Computed properties of PdNi2Sn4 (C2/m)

The starting structure is a guess, made by putting other elements into another crystal's structure, and relaxing or resizing it with learned potentials.

How was it computed?
The geometry is from r2SCAN (our DFT code, 500 eV cutoff) under symmetry constraints. Single-point runs followed with the hybrid HSE06 (our DFT code). Values from PBEsol (our DFT code) and the machine-learned potential PET-OMat-S follow a separate relaxation.

Computing times, on virtual CPUs of a shared AMD EPYC server
Method | k-points | One run
r2SCAN (our DFT code) | 10×10×8 | 2.3 min on 1 CPU
r2SCAN (VASP) | 10×10×8 | not given
PBEsol (our DFT code) | 10×10×8 | 2.2 min on 1 CPU
r2SCAN+rVV10 (our DFT code) | 10×10×8 | 54 s on 2 CPUs
HSE06 (our DFT code) | 10×10×8 | 64 s on 16 CPUs
PET-OMat-S | n/a | under 1 s on 1 CPU
PBEsol+DMFT (w2dynamics) | 8×6×8 | not given
One run is the wall time to compute the 7-atom cell from scratch, at fixed geometry with those k-points, plus any analysis of its bands, orbitals and charges, which differs between methods. DMFT's k-points and times are for primitive cells, which can have fewer atoms, and one run covers its bands and all the iterations of its loop.

The properties listed below are for a state with no moment on Ni. HSE06 tends to make a metal's bands too wide and its moments too large, so a GGA is often nearer to measurement. The density of states is a broadened average over interpolated bands, and can be 20% or more from the value at the Fermi level itself.

Where are the atoms?
The crystal is monoclinic (C2/m). Its primitive cell in POSCAR format:
PdNi2Sn4
1.0
6.2428 -2.0623 0.0014
6.2428 2.0623 0.0014
-1.3366 0 5.0911
Ni Pd Sn
2 1 4
Direct
0.2183 0.2183 0.3371
0.7817 0.7817 0.6629
0 0 0
0.1786 0.1786 0.814
0.8214 0.8214 0.186
0.4215 0.4215 0.6666
0.5785 0.5785 0.3334

What does the calculation predict?
Formation energy (eV/atom): r2SCAN gives −0.263, PBEsol gives −0.366, PET-OMat-S gives −0.306
Volume per atom (Å³): r2SCAN gives 18.73, PBEsol gives 18.42, PET-OMat-S gives 19.26
Bulk modulus (GPa): PBEsol gives 114, PET-OMat-S gives 93
Density of states at E_F (states/eV per atom): r2SCAN gives 0.36, HSE06 gives 0.29, PBEsol gives 0.38
Shear modulus (GPa): PBEsol gives 49, PET-OMat-S gives 38
Debye temperature from elasticity (K): PBEsol gives 294, PET-OMat-S gives 263

It has no band gap in r2SCAN, and the states at the Fermi level are mainly Sn p and Ni d. It has none in HSE06 either. Dynamical mean-field theory (PBEsol+DMFT in w2dynamics; U = 8.5 eV and J = 0.93 eV on Ni d) describes the paramagnet at 600 K. Such results depend on U and J. The paramagnet is a Fermi liquid. It has a mass enhancement of 1.1 and no large unscreened d moment.

What is known of its stability?
At 0 K, PBEsol finds no imaginary vibration at the zone centre.